Relaxed structures from a DFT study of these cases:
- W on In's site with added H near the interface of amorphous Al2O3 on bixbyite In2O3(001)
- W on In's site near the interface of amorphous Al2O3 on bixbyite In2O3(001)

They can include metastable forms and reference structures, such as a clean host or a free molecule. Learned potentials proposed many of the starting structures, and made any amorphous part.

A periodic cell (Al44In47O138W, charge +1, net moment 2 μB), relaxed in HSE06:
230
Lattice="10.1571 0 0 0 10.1571 0 0 0 26.5713" pbc="T T T"
O 9.59 3.234 0.007
O 6.442 3.995 0.187
O 1.953 4.512 0.275
O 3.871 9.502 0.369
In 2.684 7.793 0.954
In 7.872 2.698 1.127
In 0.084 4.965 1.086
In 7.61 7.768 1.147
In 0.214 9.849 1.079
In 2.712 2.8 1.245
In 5.294 0.586 1.252
In 5.355 5.443 1.273
O 9.314 1.25 2.118
O 6.315 9.105 2.14
O 1.19 6.438 2.158
O 4.19 4.06 2.26
O 4.005 6.805 2.337
O 1.712 9.18 2.427
O 8.743 4.141 2.499
O 6.796 6.355 2.537
O 9.072 8.672 2.486
O 3.663 1.354 2.564
O 6.497 1.74 2.643
O 1.377 3.636 2.697
In 7.824 0.134 3.328
In 2.648 5.255 3.319
In 9.977 2.685 3.686
In 0.477 7.769 3.652
In 5.52 7.776 3.665
In 4.911 2.69 3.769
In 2.66 0.169 3.994
In 7.792 5.234 4.066
O 6.436 3.694 4.84
O 9.109 6.814 4.829
O 4.008 8.739 4.763
O 8.742 1.284 4.883
O 1.344 1.717 4.857
O 3.649 4.148 4.936
O 1.727 6.361 4.897
O 6.79 9.202 4.864
O 6.321 6.449 5.247
O 1.252 9.121 5.217
O 4.092 1.35 5.295
O 9.206 4.043 5.284
In 0.148 0.507 6.219
In 2.683 2.716 6.239
In 7.766 2.699 6.225
In 5.212 4.914 6.24
In 0.158 5.594 6.23
In 2.676 7.79 6.206
In 7.752 7.791 6.207
In 5.226 9.976 6.202
O 6.332 1.367 7.193
O 4.095 6.452 7.207
O 9.179 9.139 7.181
O 1.265 4.064 7.272
O 3.644 9.212 7.548
O 1.703 1.297 7.599
O 6.786 4.127 7.565
O 8.74 6.387 7.597
O 6.41 8.758 7.628
O 9.096 1.74 7.666
O 4.003 3.686 7.713
O 1.338 6.832 7.653
In 7.745 0.163 8.401
In 2.673 5.273 8.438
In 4.87 7.802 8.744
In 9.959 7.809 8.743
In 0.475 2.698 8.765
In 5.563 2.705 8.771
In 2.682 0.174 9.097
In 7.749 5.25 9.083
O 6.431 6.829 9.849
O 6.793 1.284 9.942
O 4.005 1.744 9.939
O 9.161 3.715 9.936
O 1.325 8.774 9.894
O 8.722 9.175 9.932
O 3.637 6.385 9.961
O 1.592 4.24 10.097
O 6.377 4.065 10.303
O 4.09 9.161 10.31
O 1.246 1.387 10.357
O 9.254 6.351 10.388
In 5.191 0.541 11.328
In 7.777 2.706 11.268
W 0.123 4.905 11.29
In 5.244 5.601 11.278
In 2.695 7.833 11.289
In 7.708 7.81 11.295
In 0.119 10.003 11.306
In 2.675 2.671 11.367
O 4.114 4.042 12.156
O 6.283 9.151 12.234
O 1.182 6.373 12.309
O 9.167 1.399 12.381
O 8.851 4.231 12.515
O 6.418 1.834 12.631
O 6.799 6.36 12.595
O 9.094 8.785 12.626
O 1.286 3.692 12.67
O 4.016 6.874 12.674
O 1.68 9.162 12.655
O 3.61 1.306 12.843
In 7.663 0.14 13.446
In 2.73 5.275 13.376
In 0.391 7.744 13.794
In 4.913 2.724 13.872
In 10.018 2.709 13.921
In 5.51 7.74 13.941
In 7.873 5.324 14.141
In 2.565 0.04 14.291
O 3.779 4.213 14.791
O 8.911 6.992 14.841
O 6.988 8.946 14.873
O 4.176 9.044 14.98
O 1.066 1.399 15.06
O 6.726 3.573 15.069
O 8.681 1.132 15.193
O 5.809 1.236 15.194
O 6.104 6.126 15.23
O 2.136 6.282 15.227
O 9.346 4.173 15.265
O 1.099 8.904 15.42
Al 7.253 2.002 15.789
Al 8.008 8.07 15.951
Al 4.788 0.129 16.087
Al 10.148 0.165 16.092
O 3.344 1.15 16.227
Al 6.045 4.738 16.262
Al 3.046 4.906 16.275
O 1.582 3.85 16.383
Al 1.928 2.081 16.723
Al 0.036 4.753 16.697
Al 1.663 7.262 16.677
O 9.144 9.059 16.915
O 4.633 4.088 17.1
O 0.093 6.481 17.164
O 7.48 4.868 17.386
O 7.071 7.589 17.351
O 0.651 1.064 17.52
O 7.297 2.061 17.55
O 2.837 6.095 17.625
O 5.582 9.89 17.579
O 1.461 8.474 18.016
O 9.764 3.916 18.289
O 2.46 2.783 18.441
Al 8.001 3.458 18.422
Al 7.607 6.314 18.404
Al 9.862 8.148 18.367
Al 4.181 3.205 18.558
Al 5.862 8.286 18.579
Al 6.507 0.812 18.721
O 4.143 7.978 18.952
Al 0.769 0.709 19.27
Al 1.102 3.593 19.336
Al 2.608 8.708 19.341
O 5.009 1.811 19.371
Al 3.345 6.207 19.393
O 6.226 6.595 19.398
O 8.916 6.956 19.445
O 6.825 9.407 19.594
O 9.745 9.547 19.599
O 6.939 3.916 19.72
O 4.295 4.568 19.65
O 2.466 0.261 19.752
O 7.718 1.453 20.03
O 0.309 2.201 20.154
O 1.885 4.893 20.222
O 2.122 7.33 20.303
Al 5.952 5.326 20.602
Al 8.244 9.842 20.657
Al 3.941 1.02 20.778
Al 6.502 2.578 20.922
O 4.297 6.267 21.209
Al 8.58 6.791 21.258
Al 3.707 4.247 21.415
O 3.109 2.486 21.505
Al 9.28 2.277 21.563
Al 1.679 6.169 21.638
O 5.544 1.24 21.735
O 7.321 5.686 21.735
O 5.462 3.956 21.788
O 7.91 8.381 21.796
O 3.749 9.51 21.779
O 9.193 0.546 22.009
O 10.069 6.127 21.999
O 7.773 2.955 22.107
Al 4 7.726 22.194
O 0.161 3.401 22.494
O 2.498 4.683 22.667
Al 1.837 2.873 22.813
O 2.417 7.357 22.866
O 1.509 0.99 22.955
Al 6.958 4.25 23.09
Al 2.952 0.013 23.21
Al 6.954 8.318 23.341
Al 0.019 0.098 23.406
Al 9.985 4.967 23.4
Al 5.742 1.209 23.482
O 5.237 7.744 23.484
O 0.134 8.597 23.969
O 6.912 10.043 23.983
O 4.123 0.941 24.133
O 6.177 2.748 24.177
O 8.456 4.705 24.166
O 6.146 5.401 24.185
O 7.967 7.421 24.445
Al 1.778 7.718 24.543
O 1.651 3.179 24.596
O 0.881 5.892 24.562
O 2.519 9.366 24.664
O 9.501 1.075 24.785
Al 4.846 6.366 24.9
Al 2.333 4.883 25.168
Al 7.519 5.846 25.243
O 4.114 4.602 25.299
Al 7.937 0.368 25.381
Al 9.472 7.808 25.407
O 3.153 6.83 25.47
Al 0.475 2.275 25.581
Al 5.272 3.285 25.585
Al 3.236 0.492 25.758
O 6.041 6.732 26.303
O 0.896 8.1 26.344
O 8.63 9.172 26.328
O 4.221 2.023 26.446
O 1.596 1.194 26.539
O 6.958 1.172 26.539
O 8.806 6.367 26.547

A periodic cell (Al44HIn47O138W, charge +4), relaxed in r2SCAN:
231
Lattice="10.1571 0 0 0 10.1571 0 0 0 26.5713" pbc="T T T"
O 6.52 4.048 0.121
O 1.999 4.566 0.304
O 3.896 9.494 0.35
In 2.704 7.792 0.912
In 0.091 5 1.036
In 0.23 9.846 1.028
In 7.902 2.716 1.087
In 7.599 7.772 1.105
In 5.316 0.597 1.215
In 2.72 2.8 1.206
In 5.348 5.444 1.224
O 9.338 1.254 2.094
O 1.192 6.447 2.147
O 6.319 9.118 2.124
O 4.215 4.058 2.235
O 4.005 6.811 2.326
O 1.722 9.182 2.405
O 3.684 1.357 2.539
O 8.766 4.152 2.488
O 6.791 6.359 2.52
O 9.068 8.671 2.465
O 6.528 1.767 2.619
O 1.412 3.623 2.695
In 7.835 0.141 3.267
In 2.654 5.264 3.258
In 9.985 2.696 3.632
In 0.477 7.782 3.603
In 5.512 7.782 3.61
In 4.934 2.693 3.715
In 2.664 0.177 3.936
In 7.798 5.248 4.022
O 4.016 8.755 4.745
O 1.345 1.73 4.845
O 6.435 3.71 4.827
O 9.115 6.832 4.829
O 6.792 9.238 4.844
O 8.733 1.291 4.86
O 3.646 4.169 4.915
O 1.741 6.353 4.886
O 6.323 6.472 5.238
O 1.247 9.121 5.195
O 4.108 1.37 5.275
O 9.209 4.047 5.296
In 0.132 0.503 6.131
In 2.684 7.806 6.143
In 7.743 7.832 6.139
In 2.706 2.726 6.169
In 7.752 2.695 6.168
In 5.196 4.935 6.167
In 0.167 5.609 6.172
In 5.229 9.988 6.153
O 6.322 1.374 7.202
O 4.112 6.473 7.2
O 9.162 9.19 7.164
O 1.273 4.092 7.296
O 3.634 9.231 7.534
O 1.722 1.269 7.558
O 6.75 4.128 7.552
O 8.732 6.441 7.616
O 1.341 6.853 7.628
O 6.415 8.758 7.625
O 9.057 1.766 7.672
O 3.977 3.697 7.721
In 7.718 0.167 8.4
In 2.695 5.324 8.384
In 0.522 2.647 8.597
In 9.986 7.89 8.641
In 5.534 2.692 8.736
In 4.839 7.849 8.706
In 7.525 5.427 8.945
In 2.684 0.188 9.074
O 6.364 6.899 9.9
O 1.308 8.794 9.889
O 8.697 9.094 9.944
O 6.744 1.272 9.973
O 3.964 1.788 9.968
O 3.61 6.389 9.977
O 1.471 4.406 10.165
O 9.438 3.21 10.309
O 6.447 4.12 10.302
O 9.257 6.025 10.315
O 4.083 9.189 10.303
O 1.204 1.43 10.394
H 9.955 2.489 10.758
In 7.619 2.684 11.343
In 5.185 5.602 11.32
In 2.716 7.885 11.283
In 0.091 9.958 11.344
In 5.128 0.554 11.369
In 2.666 2.642 11.444
W 0.146 4.954 11.361
In 7.585 7.89 11.36
O 4.042 4.061 12.231
O 1.01 6.33 12.205
O 6.188 9.171 12.313
O 9.113 1.421 12.419
O 8.887 4.38 12.466
O 6.751 6.36 12.611
O 6.328 1.844 12.694
O 1.218 3.711 12.677
O 3.942 6.869 12.705
O 9.039 8.764 12.654
O 1.643 9.111 12.653
O 3.55 1.298 12.89
In 7.599 0.136 13.53
In 2.71 5.317 13.528
In 0.34 7.767 13.932
In 4.839 2.697 13.999
In 9.97 2.683 13.997
In 5.429 7.732 14.038
In 7.79 5.36 14.201
In 2.486 0.039 14.346
O 3.715 4.213 14.908
O 8.813 7.014 14.888
O 6.918 8.94 14.937
O 1.805 6.548 14.979
O 4.088 9.014 15.036
O 1.043 1.483 15.109
O 6.68 3.554 15.086
O 8.641 1.145 15.222
O 5.783 1.184 15.204
O 9.285 4.198 15.224
O 5.994 6.069 15.253
O 0.953 9.109 15.383
Al 7.197 1.989 15.827
Al 7.965 8.095 16.023
Al 4.744 0.096 16.131
Al 10.061 0.204 16.16
O 3.328 1.177 16.213
O 1.508 3.845 16.343
Al 6.073 4.716 16.343
Al 3.124 4.573 16.537
Al 1.874 2.057 16.737
Al 10.104 4.71 16.718
Al 1.654 7.12 16.709
O 9.092 9.068 16.988
O 4.719 3.932 17.172
O 0.068 6.421 17.171
O 7.531 4.819 17.404
O 7.032 7.511 17.359
O 2.862 6.003 17.532
O 0.622 1.068 17.573
O 7.262 2.023 17.562
O 5.568 9.839 17.593
O 1.472 8.407 17.959
O 9.755 3.846 18.299
O 2.484 2.858 18.375
Al 7.63 6.272 18.438
Al 9.873 8.138 18.405
Al 8.002 3.366 18.492
Al 5.855 8.227 18.604
Al 6.508 0.752 18.738
Al 4.227 3.12 18.665
O 4.126 7.898 18.904
Al 0.771 0.695 19.33
Al 2.614 8.687 19.303
O 5.008 1.713 19.392
Al 1.099 3.593 19.354
Al 3.332 6.17 19.425
O 6.235 6.554 19.414
O 8.934 6.937 19.46
O 6.839 9.357 19.602
O 9.774 9.517 19.631
O 2.483 0.243 19.717
O 6.9 3.884 19.725
O 4.286 4.534 19.679
O 7.732 1.441 19.991
O 0.351 2.199 20.195
O 1.864 4.927 20.176
O 2.113 7.331 20.286
Al 5.972 5.311 20.637
Al 8.253 9.82 20.68
Al 3.975 0.969 20.811
Al 6.543 2.546 20.953
O 4.311 6.255 21.213
Al 8.602 6.78 21.285
O 3.144 2.465 21.499
Al 3.761 4.221 21.468
Al 9.343 2.274 21.625
Al 1.68 6.169 21.639
O 5.592 1.205 21.747
O 7.348 5.664 21.746
O 5.497 3.93 21.816
O 7.926 8.367 21.809
O 3.764 9.493 21.77
O 9.203 0.536 22.013
O 10.083 6.111 22.018
O 7.822 2.95 22.103
Al 4.019 7.713 22.202
O 0.204 3.397 22.543
O 2.519 4.676 22.654
Al 1.882 2.86 22.837
O 1.522 0.98 22.942
O 2.426 7.353 22.856
Al 6.989 4.227 23.107
Al 2.957 10.148 23.208
Al 0.038 0.072 23.404
Al 9.994 4.962 23.427
Al 6.974 8.293 23.356
Al 5.764 1.177 23.497
O 5.249 7.736 23.492
O 0.139 8.569 23.952
O 6.933 10.017 23.99
O 4.132 0.928 24.119
O 6.212 2.725 24.169
O 8.471 4.662 24.189
O 6.154 5.384 24.178
O 7.98 7.367 24.443
Al 1.781 7.709 24.53
O 1.722 3.17 24.622
O 0.892 5.884 24.581
O 2.515 9.357 24.665
O 9.529 1.065 24.779
Al 4.868 6.38 24.882
Al 2.366 4.899 25.186
O 4.146 4.61 25.333
Al 7.52 5.788 25.269
Al 7.961 0.364 25.37
O 3.166 6.827 25.448
Al 9.477 7.775 25.39
Al 0.505 2.265 25.561
Al 5.309 3.291 25.565
Al 3.254 0.487 25.743
O 6.05 6.759 26.292
O 0.899 8.083 26.335
O 8.641 9.156 26.306
O 4.257 2.028 26.43
O 1.622 1.186 26.531
O 6.987 1.181 26.525
O 9.638 3.238 26.565
O 8.815 6.346 26.552

A periodic cell (Al44HIn47O138W, charge +4), relaxed in r2SCAN:
231
Lattice="10.1571 0 0 0 10.1571 0 0 0 26.5713" pbc="T T T"
O 6.517 4.055 0.116
O 1.988 4.577 0.296
O 3.887 9.498 0.344
In 2.696 7.795 0.916
In 0.084 5.007 1.03
In 0.223 9.846 1.027
In 7.892 2.72 1.088
In 7.593 7.774 1.103
In 5.307 0.599 1.214
In 2.714 2.809 1.196
In 5.337 5.444 1.219
O 9.33 1.253 2.088
O 6.313 9.12 2.12
O 4.208 4.059 2.236
O 1.185 6.45 2.151
O 4 6.811 2.325
O 1.715 9.184 2.406
O 3.675 1.361 2.533
O 8.764 4.153 2.485
O 6.788 6.355 2.516
O 9.064 8.666 2.467
O 6.519 1.764 2.62
O 1.408 3.626 2.688
In 7.831 0.138 3.264
In 2.648 5.264 3.26
In 9.985 2.694 3.623
In 0.473 7.783 3.611
In 5.516 7.777 3.605
In 4.919 2.692 3.716
In 2.658 0.185 3.933
In 7.804 5.247 4.017
O 4.019 8.757 4.725
O 1.342 1.739 4.842
O 6.434 3.709 4.806
O 9.124 6.82 4.849
O 6.803 9.221 4.839
O 8.739 1.283 4.853
O 3.634 4.166 4.921
O 1.738 6.348 4.893
O 6.333 6.467 5.238
O 1.254 9.127 5.195
O 4.09 1.374 5.281
O 9.218 4.043 5.291
In 0.141 0.514 6.138
In 7.756 2.689 6.142
In 2.694 7.806 6.129
In 7.755 7.809 6.148
In 5.236 9.988 6.122
In 2.681 2.734 6.19
In 5.203 4.928 6.157
In 0.177 5.593 6.194
O 9.181 9.166 7.147
O 6.326 1.363 7.169
O 4.125 6.47 7.18
O 1.254 4.088 7.358
O 6.762 4.113 7.518
O 3.664 9.221 7.509
O 1.685 1.304 7.574
O 1.371 6.87 7.633
O 6.443 8.758 7.606
O 9.052 1.752 7.659
O 3.979 3.705 7.717
O 8.781 6.403 7.676
In 7.738 0.163 8.359
In 2.705 5.33 8.373
In 10.015 7.903 8.643
In 0.436 2.661 8.695
In 5.56 2.694 8.687
In 4.905 7.82 8.666
In 2.714 0.2 9.011
In 7.67 5.252 8.976
O 6.48 6.842 9.844
O 6.802 1.283 9.931
O 4.021 1.763 9.898
O 3.652 6.414 9.948
O 1.359 8.826 9.883
O 8.74 9.162 9.927
O 9.208 3.761 9.973
O 1.507 4.471 10.244
O 4.164 9.208 10.245
O 6.395 4.074 10.287
O 1.226 1.455 10.36
O 9.454 6.414 10.492
In 7.746 2.692 11.239
In 5.258 5.623 11.242
In 2.799 7.942 11.216
In 5.214 0.568 11.31
In 2.776 2.652 11.33
W 0.062 4.993 11.283
In 7.656 7.894 11.308
In 0.118 9.984 11.303
H 0.489 2.535 11.963
O 4.014 4.129 12.14
O 6.256 9.184 12.274
O 9.149 1.445 12.384
O 0.976 3.247 12.446
O 8.846 4.405 12.414
O 1.039 6.044 12.515
O 6.392 1.889 12.632
O 6.788 6.385 12.588
O 4.041 6.968 12.634
O 9.087 8.795 12.647
O 1.667 9.034 12.66
O 3.594 1.28 12.816
In 7.626 0.164 13.496
In 2.909 5.44 13.48
In 0.344 7.722 13.882
In 4.875 2.669 13.95
In 5.52 7.77 13.995
In 9.918 2.61 14.166
In 7.78 5.344 14.178
In 2.55 0 14.309
O 3.603 4.062 14.79
O 8.845 6.989 14.868
O 6.997 8.944 14.913
O 4.149 9.012 15.005
O 1.055 1.325 15.102
O 6.68 3.55 15.086
O 8.646 1.146 15.222
O 5.8 1.161 15.162
O 9.301 4.237 15.228
O 5.957 6.048 15.196
O 2.163 6.301 15.244
O 1.095 8.887 15.449
Al 7.186 1.979 15.828
Al 8.002 8.078 16.021
Al 4.761 0.097 16.123
Al 0.028 0.102 16.188
O 3.338 1.153 16.212
Al 6.044 4.724 16.336
Al 2.996 4.824 16.332
O 1.489 3.809 16.359
Al 10.119 4.734 16.747
Al 1.926 2.068 16.789
Al 1.672 7.216 16.752
O 9.131 9.049 16.975
O 4.598 4.05 17.084
O 0.078 6.459 17.152
O 7.036 7.519 17.347
O 7.504 4.827 17.393
O 0.649 1.051 17.572
O 7.231 2.05 17.553
O 5.585 9.854 17.58
O 2.795 6.028 17.655
O 1.451 8.463 18.032
O 9.744 3.877 18.318
O 2.448 2.816 18.434
Al 7.604 6.27 18.443
Al 9.863 8.14 18.447
Al 7.992 3.371 18.507
Al 4.179 3.198 18.593
Al 5.849 8.252 18.611
Al 6.474 0.792 18.741
O 4.118 7.951 18.931
Al 0.759 0.709 19.342
O 4.978 1.779 19.353
Al 1.094 3.599 19.384
Al 3.318 6.187 19.434
O 6.218 6.59 19.416
Al 2.607 8.709 19.371
O 8.916 6.935 19.463
O 6.817 9.397 19.609
O 9.74 9.541 19.64
O 6.897 3.939 19.722
O 4.284 4.564 19.666
O 2.463 0.268 19.753
O 7.711 1.494 19.967
O 0.316 2.208 20.202
O 1.877 4.899 20.253
O 2.09 7.328 20.309
Al 5.941 5.343 20.639
Al 8.227 9.848 20.686
Al 3.952 1.013 20.792
Al 6.517 2.592 20.939
O 4.295 6.276 21.216
Al 8.584 6.792 21.295
O 3.12 2.485 21.511
Al 3.72 4.239 21.453
Al 9.325 2.297 21.638
O 5.575 1.232 21.72
Al 1.671 6.176 21.672
O 5.469 3.953 21.806
O 7.319 5.691 21.754
O 7.91 8.385 21.806
O 3.753 9.506 21.763
O 9.17 0.56 22.02
O 10.065 6.122 22.026
O 7.801 2.979 22.093
Al 4.009 7.731 22.211
O 0.194 3.412 22.555
O 2.527 4.691 22.707
O 1.5 0.989 22.936
Al 1.873 2.871 22.853
O 2.416 7.37 22.869
Al 6.963 4.246 23.104
Al 2.94 0.004 23.198
Al 0.018 0.084 23.402
Al 9.972 4.974 23.437
Al 6.959 8.305 23.356
Al 5.747 1.193 23.477
O 5.236 7.751 23.499
O 0.124 8.581 23.951
O 6.917 10.033 23.981
O 4.118 0.941 24.106
O 6.192 2.739 24.157
O 8.447 4.671 24.19
O 6.132 5.397 24.18
O 7.965 7.376 24.441
Al 1.769 7.726 24.54
O 1.714 3.166 24.635
O 0.873 5.894 24.585
O 2.502 9.374 24.661
O 9.513 1.073 24.78
Al 4.853 6.394 24.889
Al 2.359 4.903 25.172
Al 7.501 5.796 25.271
Al 7.944 0.371 25.367
O 4.14 4.622 25.358
O 3.154 6.839 25.449
Al 9.464 7.782 25.387
Al 0.492 2.265 25.568
Al 5.302 3.297 25.564
Al 3.247 0.495 25.738
O 6.041 6.768 26.295
O 0.889 8.09 26.332
O 8.627 9.164 26.304
O 4.248 2.032 26.425
O 1.612 1.188 26.535
O 6.971 1.191 26.52
O 8.805 6.353 26.548
O 9.626 3.244 26.565

A periodic cell (Al44HIn47O138W, charge +4), relaxed in r2SCAN:
231
Lattice="10.1571 0 0 0 10.1571 0 0 0 26.5713" pbc="T T T"
O 6.516 4.057 0.116
O 1.988 4.579 0.299
O 3.887 9.502 0.344
In 2.695 7.799 0.914
In 0.083 5.008 1.032
In 0.219 9.85 1.028
In 7.891 2.721 1.088
In 7.59 7.777 1.102
In 5.306 0.603 1.213
In 2.711 2.811 1.197
In 5.335 5.447 1.218
O 9.325 1.256 2.093
O 6.31 9.124 2.12
O 4.204 4.064 2.234
O 1.18 6.452 2.152
O 3.996 6.814 2.325
O 1.711 9.185 2.403
O 3.671 1.364 2.53
O 8.759 4.157 2.485
O 6.784 6.36 2.514
O 9.058 8.67 2.469
O 6.514 1.77 2.62
O 1.402 3.628 2.689
In 7.824 0.143 3.268
In 2.643 5.268 3.261
In 9.975 2.702 3.627
In 0.466 7.785 3.61
In 5.509 7.783 3.603
In 4.913 2.696 3.715
In 2.648 0.191 3.927
In 7.798 5.253 4.016
O 4.008 8.764 4.723
O 1.327 1.74 4.84
O 6.426 3.715 4.808
O 6.792 9.228 4.842
O 8.724 1.293 4.86
O 3.628 4.173 4.917
O 1.73 6.353 4.897
O 9.115 6.827 4.854
O 6.33 6.471 5.231
O 1.24 9.134 5.187
O 4.074 1.379 5.274
O 9.206 4.051 5.296
In 0.124 0.511 6.132
In 2.68 7.824 6.128
In 5.218 9.992 6.122
In 2.665 2.738 6.177
In 7.739 2.702 6.154
In 5.203 4.936 6.154
In 0.163 5.606 6.198
In 7.741 7.812 6.15
O 9.166 9.168 7.15
O 6.299 1.375 7.165
O 4.129 6.494 7.16
O 1.242 4.091 7.35
O 6.755 4.128 7.538
O 3.646 9.236 7.518
O 1.667 1.298 7.569
O 1.353 6.89 7.631
O 6.418 8.754 7.603
O 9.02 1.754 7.671
O 3.964 3.713 7.69
O 8.772 6.416 7.696
In 7.708 0.153 8.346
In 2.717 5.358 8.324
In 0.421 2.653 8.668
In 5.507 2.7 8.687
In 4.876 7.839 8.69
In 9.994 7.916 8.666
In 2.692 0.208 9.03
In 7.645 5.294 9.008
O 6.73 1.249 9.9
O 3.96 1.787 9.938
O 3.634 6.431 9.93
O 6.441 6.864 9.87
O 1.311 8.854 9.899
O 8.713 9.184 9.938
O 9.262 3.727 10.04
O 1.533 4.606 10.134
O 6.375 4.085 10.273
O 4.1 9.203 10.274
O 1.198 1.489 10.36
O 9.324 6.334 10.576
In 7.68 2.638 11.145
W 0.178 4.954 11.243
In 2.718 7.911 11.237
In 5.147 0.564 11.324
In 5.211 5.629 11.257
In 7.641 7.905 11.332
In 0.082 10.066 11.321
In 2.653 2.614 11.425
O 3.941 4.118 12.086
O 1.062 6.291 12.341
O 6.231 9.208 12.285
O 9.105 1.567 12.448
O 8.651 4.454 12.413
O 0.98 3.67 12.54
O 6.341 1.909 12.595
O 6.742 6.409 12.617
O 3.979 6.939 12.652
O 9.052 8.885 12.656
O 1.643 9.127 12.655
H 8.937 3.6 12.76
O 3.559 1.293 12.869
In 2.774 5.373 13.418
In 7.581 0.207 13.528
In 0.317 7.773 13.828
In 4.882 2.674 13.967
In 5.499 7.743 13.982
In 10.123 2.583 14.193
In 7.745 5.375 14.237
In 2.587 10.102 14.322
O 3.631 4.092 14.757
O 8.857 7.003 14.854
O 6.987 8.928 14.912
O 4.182 9.005 15.026
O 5.885 1.153 15.135
O 1.141 1.261 15.135
O 6.684 3.558 15.099
O 8.722 1.145 15.248
O 9.315 4.197 15.191
O 5.955 6.062 15.248
O 2.118 6.248 15.217
O 1.103 8.838 15.457
Al 7.259 2.001 15.825
Al 8.005 8.082 16.02
Al 4.83 0.1 16.111
Al 0.041 0.081 16.201
O 3.423 1.174 16.228
O 1.503 3.757 16.325
Al 2.994 4.819 16.295
Al 6.036 4.716 16.359
Al 10.131 4.703 16.721
Al 1.639 7.2 16.715
Al 1.981 2.033 16.813
O 9.139 9.038 16.984
O 4.588 4.034 17.077
O 0.06 6.424 17.139
O 7.513 4.815 17.395
O 7.06 7.516 17.357
O 0.686 1.025 17.579
O 7.248 2.048 17.552
O 2.783 6.016 17.624
O 5.623 9.847 17.578
O 1.447 8.434 18.025
O 9.758 3.853 18.3
O 2.458 2.807 18.442
Al 7.626 6.261 18.443
Al 8.005 3.362 18.513
Al 9.866 8.136 18.457
Al 4.188 3.189 18.591
Al 5.866 8.244 18.611
Al 6.492 0.787 18.742
O 4.13 7.934 18.909
Al 2.619 8.694 19.346
Al 0.773 0.698 19.352
O 4.991 1.774 19.352
Al 1.099 3.591 19.378
Al 3.31 6.172 19.41
O 6.238 6.585 19.417
O 8.931 6.926 19.471
O 6.822 9.394 19.621
O 9.748 9.536 19.648
O 2.479 0.252 19.746
O 6.91 3.936 19.725
O 4.29 4.561 19.658
O 7.724 1.493 19.968
O 0.325 2.201 20.203
O 1.876 4.902 20.233
O 2.108 7.324 20.304
Al 5.95 5.343 20.64
Al 8.234 9.842 20.693
Al 3.964 1.005 20.79
Al 6.525 2.589 20.94
O 4.306 6.268 21.215
Al 8.591 6.788 21.3
Al 3.732 4.237 21.448
O 3.129 2.48 21.506
Al 9.33 2.293 21.638
O 5.585 1.229 21.721
Al 1.679 6.173 21.663
O 5.477 3.949 21.803
O 7.326 5.687 21.759
O 7.918 8.38 21.812
O 3.765 9.504 21.766
O 9.176 0.557 22.023
O 10.075 6.118 22.026
O 7.807 2.975 22.095
Al 4.014 7.725 22.204
O 0.199 3.409 22.552
O 2.528 4.688 22.69
Al 1.879 2.87 22.848
O 1.507 0.987 22.935
O 2.421 7.367 22.864
Al 6.971 4.245 23.104
Al 2.947 0.001 23.197
Al 0.025 0.083 23.405
Al 9.98 4.971 23.436
Al 6.962 8.302 23.358
Al 5.752 1.192 23.478
O 5.239 7.747 23.497
O 0.127 8.579 23.951
O 6.92 10.031 23.982
O 4.122 0.942 24.106
O 6.196 2.737 24.158
O 8.454 4.671 24.191
O 6.137 5.393 24.182
O 7.968 7.375 24.443
Al 1.772 7.725 24.536
O 1.716 3.17 24.631
O 0.879 5.894 24.584
O 2.504 9.374 24.659
O 9.517 1.073 24.78
Al 4.857 6.394 24.886
Al 2.36 4.906 25.178
Al 7.506 5.794 25.272
Al 7.947 0.372 25.367
O 4.14 4.622 25.353
O 3.156 6.84 25.449
Al 9.467 7.782 25.388
Al 0.494 2.269 25.566
Al 5.303 3.299 25.562
Al 3.247 0.497 25.737
O 6.041 6.769 26.294
O 0.89 8.091 26.333
O 8.629 9.165 26.304
O 4.248 2.035 26.424
O 1.612 1.191 26.533
O 6.973 1.191 26.521
O 9.627 3.244 26.566
O 8.806 6.354 26.551
